Relaxed structures from a DFT study of perovskite SrTiO3 with 1 Ba for Sr in 4 formula units; (001) film clamped to the lattice of SrVO3

They can include metastable forms, forms that only their symmetry keeps from distorting, and reference structures, such as a clean host or a free molecule. Many lattices were held, and may come from another functional. Learned potentials proposed many of the starting structures, and made any amorphous part.

A crystal, started in the perovskite structure (BaSr3Ti4O12), relaxed in PBEsol while clamped as a (001) film:
{"group": "Cmm2", "cell": {"a": 7.621, "b": 7.621, "c": 8.117}, "sites": [["Ba", "2a", 0, 0, 0.506], ["O", "4c", 0.25, 0.25, 0.4905], ["O", "4c", 0.25, 0.25, 0.9941], ["O", "4d", 0.2253, 0.5, 0.7451], ["O", "4d", 0.2286, 0, 0.2369], ["O", "4e", 0, 0.2293, 0.7514], ["O", "4e", 0, 0.2736, 0.2424], ["Sr", "2a", 0, 0, 0.0095], ["Sr", "2b", 0, 0.5, 0.0099], ["Sr", "2b", 0, 0.5, 0.511], ["Ti", "4c", 0.25, 0.25, 0.2617], ["Ti", "4c", 0.25, 0.25, 0.7682]]}

A crystal, started in the perovskite structure (BaSr3Ti4O12), relaxed in r2SCAN+rVV10 while clamped as a (001) film:
{"group": "Cmm2", "cell": {"a": 7.637, "b": 7.637, "c": 8.123}, "sites": [["Ba", "2a", 0, 0, 0.5058], ["O", "4c", 0.25, 0.25, 0.4902], ["O", "4c", 0.25, 0.25, 0.994], ["O", "4d", 0.231, 0.5, 0.7463], ["O", "4d", 0.2352, 0, 0.2374], ["O", "4e", 0, 0.2353, 0.7511], ["O", "4e", 0, 0.2671, 0.2415], ["Sr", "2a", 0, 0, 0.0098], ["Sr", "2b", 0, 0.5, 0.0098], ["Sr", "2b", 0, 0.5, 0.5114], ["Ti", "4c", 0.25, 0.25, 0.2613], ["Ti", "4c", 0.25, 0.25, 0.7683]]}

A crystal, started in the perovskite structure (BaSr3Ti4O12), relaxed in LDA while clamped as a (001) film:
{"group": "Cmm2", "cell": {"a": 7.552, "b": 7.552, "c": 7.993}, "sites": [["Ba", "2a", 0, 0, 0.5045], ["O", "4c", 0.25, 0.25, 0.4933], ["O", "4c", 0.25, 0.25, 0.9961], ["O", "4d", 0.2208, 0.5, 0.7457], ["O", "4d", 0.2247, 0, 0.2374], ["O", "4e", 0, 0.2248, 0.7538], ["O", "4e", 0, 0.2783, 0.2447], ["Sr", "2a", 0, 0, 0.0065], ["Sr", "2b", 0, 0.5, 0.007], ["Sr", "2b", 0, 0.5, 0.5073], ["Ti", "4c", 0.25, 0.25, 0.2594], ["Ti", "4c", 0.25, 0.25, 0.7655]]}
